Relaxed structures: I41/amd Sn(110) on Pm-3m HoRh(111)

6 cells of Sn(110) on 4 of HoRh(111), with [1-10] along [1-21]; the film is strained by +0.1% and −0.1% in the plane and +0.1% along its normal. The learned potential PET-MAD placed the film on the substrate, for up to three pairs of terminations. DFT then relaxed up to 6 Å on each side of the interface, with the rest of the substrate held and the rest of the film rigid, and the same atoms of each slab alone.

The interface (Ho24Rh24Sn36), relaxed in r2SCAN+rVV10:
84
Lattice="0 8.2652 0 -9.5438 0 0 0 0 35.84" pbc="T T F"
Ho -7.158 4.132 6.607
Ho -2.386 4.132 6.607
Ho -4.772 8.264 6.607
Ho 0 8.264 6.607
Rh -4.774 2.752 7.669
Rh -0.002 2.752 7.669
Rh -7.16 6.884 7.669
Rh -2.388 6.884 7.669
Ho -7.158 1.374 8.574
Ho -2.386 1.374 8.574
Ho -4.772 5.507 8.574
Ho -0.001 5.507 8.574
Rh -7.158 4.13 9.489
Rh -2.386 4.13 9.489
Rh -4.772 8.263 9.489
Rh 0 8.263 9.489
Ho -9.542 2.753 10.555
Ho -4.77 2.753 10.555
Ho -7.156 6.886 10.555
Ho -2.384 6.886 10.555
Rh -7.16 1.376 11.513
Rh -2.388 1.376 11.513
Rh -4.774 5.509 11.513
Rh -0.002 5.509 11.513
Ho -4.772 0.007 12.477
Ho -0.009 0.006 12.476
Ho -7.159 4.144 12.474
Ho -2.379 4.136 12.485
Rh -4.787 2.757 13.463
Rh -0.012 2.769 13.51
Rh -7.145 6.897 13.464
Rh -2.376 6.896 13.51
Ho -7.202 1.401 14.407
Ho -2.379 1.384 14.428
Ho -4.731 5.52 14.417
Ho -0.007 5.528 14.417
Rh -4.724 0.01 15.351
Rh -0.002 0.035 15.392
Rh -7.195 4.151 15.356
Rh -2.397 4.156 15.416
Ho -4.851 2.761 16.381
Ho -7.058 6.924 16.375
Ho -0.074 2.808 16.546
Ho -2.336 6.879 16.557
Rh -7.215 1.429 17.241
Rh -2.549 1.446 17.192
Rh -4.741 5.519 17.249
Rh -9.325 5.639 17.178
Sn -4.777 0.07 18.125
Sn -7.156 4.196 18.118
Sn -9.302 8.21 18.141
Sn -2.696 4.011 18.245
Sn -0.444 5.279 19.689
Sn -1.968 1.024 19.753
Sn -6.906 1.702 19.926
Sn -5.303 5.911 19.929
Sn -4.248 2.629 20.989
Sn -2.655 6.669 21.143
Sn -7.878 7.161 21.137
Sn -9.497 2.817 21.276
Sn -3.289 0.51 23.114
Sn -4.915 4.538 23.144
Sn -7.91 4.654 23.114
Sn -6.288 0.355 23.249
Sn -0.108 0.429 23.152
Sn -1.7 4.569 23.15
Sn -8.918 2.52 25.19
Sn -5.736 2.52 25.19
Sn -2.555 2.52 25.19
Sn -7.327 6.652 25.19
Sn -4.146 6.652 25.19
Sn -0.965 6.652 25.19
Sn -8.121 0.454 27.315
Sn -4.94 0.454 27.315
Sn -1.758 0.454 27.315
Sn -6.53 4.587 27.315
Sn -3.349 4.587 27.315
Sn -0.168 4.587 27.315
Sn -7.316 2.514 29.3
Sn -4.134 2.514 29.3
Sn -0.953 2.514 29.3
Sn -8.906 6.647 29.3
Sn -5.725 6.647 29.3
Sn -2.544 6.647 29.3

The strained slab of I41/amd Sn(110) alone (Sn36), relaxed in r2SCAN+rVV10:
36
Lattice="0 8.2652 0 -9.5438 0 0 0 0 24" pbc="T T F"
Sn -4.259 0.149 6.85
Sn -1.078 0.148 6.849
Sn -7.44 0.149 6.85
Sn -9.03 4.28 6.85
Sn -5.849 4.28 6.851
Sn -2.668 4.28 6.85
Sn -7.398 2.378 8.809
Sn -4.216 2.378 8.809
Sn -1.035 2.377 8.808
Sn -8.989 6.51 8.808
Sn -5.808 6.511 8.808
Sn -2.627 6.511 8.808
Sn -9.161 0.404 10.984
Sn -5.98 0.404 10.985
Sn -2.799 0.403 10.984
Sn -7.571 4.536 10.985
Sn -4.389 4.536 10.985
Sn -1.208 4.536 10.984
Sn -8.874 2.608 13.01
Sn -5.692 2.608 13.01
Sn -2.511 2.608 13.01
Sn -7.283 6.741 13.01
Sn -4.102 6.741 13.01
Sn -0.92 6.741 13.01
Sn -8.077 0.542 15.136
Sn -4.896 0.542 15.136
Sn -1.714 0.542 15.136
Sn -6.486 4.675 15.136
Sn -3.305 4.675 15.136
Sn -0.124 4.675 15.136
Sn -7.272 2.602 17.121
Sn -4.09 2.602 17.121
Sn -0.909 2.602 17.121
Sn -8.862 6.735 17.121
Sn -5.681 6.735 17.121
Sn -2.5 6.735 17.121

The interface (Ho24Rh24Sn36), relaxed in r2SCAN+rVV10:
84
Lattice="0 8.2652 0 -9.5438 0 0 0 0 35.84" pbc="T T F"
Rh -9.543 2.742 6.723
Rh -4.771 2.742 6.723
Rh -7.157 6.875 6.723
Rh -2.385 6.875 6.723
Ho -7.155 1.371 7.156
Ho -2.384 1.371 7.156
Ho -9.541 5.504 7.156
Ho -4.769 5.504 7.156
Rh -7.157 4.129 8.28
Rh -2.385 4.129 8.28
Rh -9.543 8.261 8.28
Rh -4.771 8.261 8.28
Ho -9.541 2.752 9.313
Ho -4.769 2.752 9.313
Ho -7.155 6.885 9.313
Ho -2.383 6.885 9.313
Rh -7.157 1.375 10.243
Rh -2.385 1.375 10.243
Rh -4.771 5.508 10.243
Rh 0.001 5.508 10.243
Ho -7.156 4.131 11.231
Ho -2.384 4.131 11.231
Ho -9.542 8.264 11.231
Ho -4.77 8.264 11.231
Rh -9.539 2.742 12.175
Rh -4.775 2.786 12.256
Rh -7.137 6.88 12.276
Rh -2.402 6.875 12.28
Ho -7.103 1.342 13.152
Ho -2.442 1.338 13.15
Ho -9.54 5.547 13.157
Ho -4.774 5.542 13.242
Rh -2.386 4.133 14.146
Rh -7.165 4.149 14.179
Rh -9.539 8.22 14.176
Rh -4.77 0.014 14.304
Ho -9.539 2.668 14.9
Ho -4.789 2.81 15.139
Ho -7.102 6.908 15.241
Ho -2.435 6.9 15.237
Rh -2.332 1.347 16.031
Rh -0.011 5.561 15.971
Rh -7.203 1.374 16.053
Rh -4.819 5.475 16.335
Ho -7.512 4.021 17.043
Ho -2.095 4.007 16.965
Ho -9.515 0.091 17.115
Ho -4.738 0.323 17.342
Sn -4.783 3.395 18.39
Sn -6.475 6.357 18.647
Sn -0.178 5.748 18.741
Sn -3.354 6.129 18.726
Sn -2.125 1.617 18.843
Sn -7.389 1.55 18.867
Sn -7.633 4.146 20.545
Sn -9.434 8.224 20.517
Sn -1.428 3.922 20.75
Sn -3.127 8.134 20.936
Sn -6.108 8.204 20.953
Sn -4.509 4.056 21.176
Sn -8.252 6.291 22.776
Sn -6.629 2.099 22.913
Sn -0.17 2.073 22.865
Sn -1.808 6.174 22.911
Sn -3.317 1.987 23.011
Sn -5.073 6.192 23.029
Sn -7.623 0.068 24.949
Sn -4.442 0.068 24.949
Sn -1.261 0.068 24.949
Sn -9.214 4.201 24.949
Sn -6.033 4.201 24.949
Sn -2.851 4.201 24.949
Sn -8.417 2.135 27.075
Sn -5.236 2.135 27.075
Sn -2.054 2.135 27.075
Sn -6.826 6.268 27.075
Sn -3.645 6.268 27.075
Sn -0.464 6.268 27.075
Sn -9.202 0.062 29.06
Sn -6.021 0.062 29.06
Sn -2.84 0.062 29.06
Sn -7.612 4.195 29.06
Sn -4.431 4.195 29.06
Sn -1.249 4.195 29.06
